Relaxed surfaces of NbNi15Sb4 (C2/m)

Miller indices refer to the conventional cell with roughly a = 21.4 Å, b = 5.2 Å, c = 4.5 Å, beta = 98.0°. A slab's termination, or an adsorbate's site, needn't be the most stable one. Unless it was free, the lattice is the bulk crystal's, which may come from another functional.

A (100) slab (NbNi15Sb4), relaxed in r2SCAN with the first 4 atoms held:
20
Lattice="4.4788 0 0 0 5.2296 0 0 0 23.2906" pbc="T T F"
Sb 0.038 0 11.608
Ni 2.267 1.304 11.583
Ni 0.082 2.615 11.574
Ni 2.267 3.925 11.583
Sb 1.482 0 7.228
Ni 3.706 1.339 7.49
Ni 1.442 2.615 7.492
Ni 3.706 3.89 7.49
Ni 2.985 0 9.515
Ni 0.77 1.293 9.494
Nb 3.001 2.615 9.482
Ni 0.77 3.936 9.494
Ni 2.919 0 13.746
Sb 2.934 2.615 13.694
Ni 0.721 1.27 13.758
Ni 0.721 3.96 13.758
Ni 2.262 1.345 15.792
Ni 0.051 2.615 15.764
Ni 2.262 3.885 15.792
Sb 0.02 0 16.033

A (100) slab (NbNi15Sb4), relaxed in r2SCAN:
20
Lattice="4.4788 0 0 0 5.2296 0 0 0 23.3314" pbc="T T F"
Sb 3.042 2.615 7.303
Ni 3.056 0 7.509
Ni 0.794 1.271 7.499
Ni 0.794 3.959 7.499
Sb 1.489 0 9.583
Ni 3.739 1.334 9.573
Ni 1.46 2.615 9.604
Ni 3.739 3.896 9.573
Ni 3.011 0 11.666
Ni 0.772 1.32 11.666
Nb 3.011 2.615 11.666
Ni 0.772 3.91 11.666
Sb 0.055 0 13.748
Ni 0.083 2.615 13.728
Ni 2.283 1.334 13.758
Ni 2.283 3.896 13.758
Ni 2.966 0 15.822
Ni 0.749 1.271 15.832
Ni 0.749 3.959 15.832
Sb 2.98 2.615 16.029
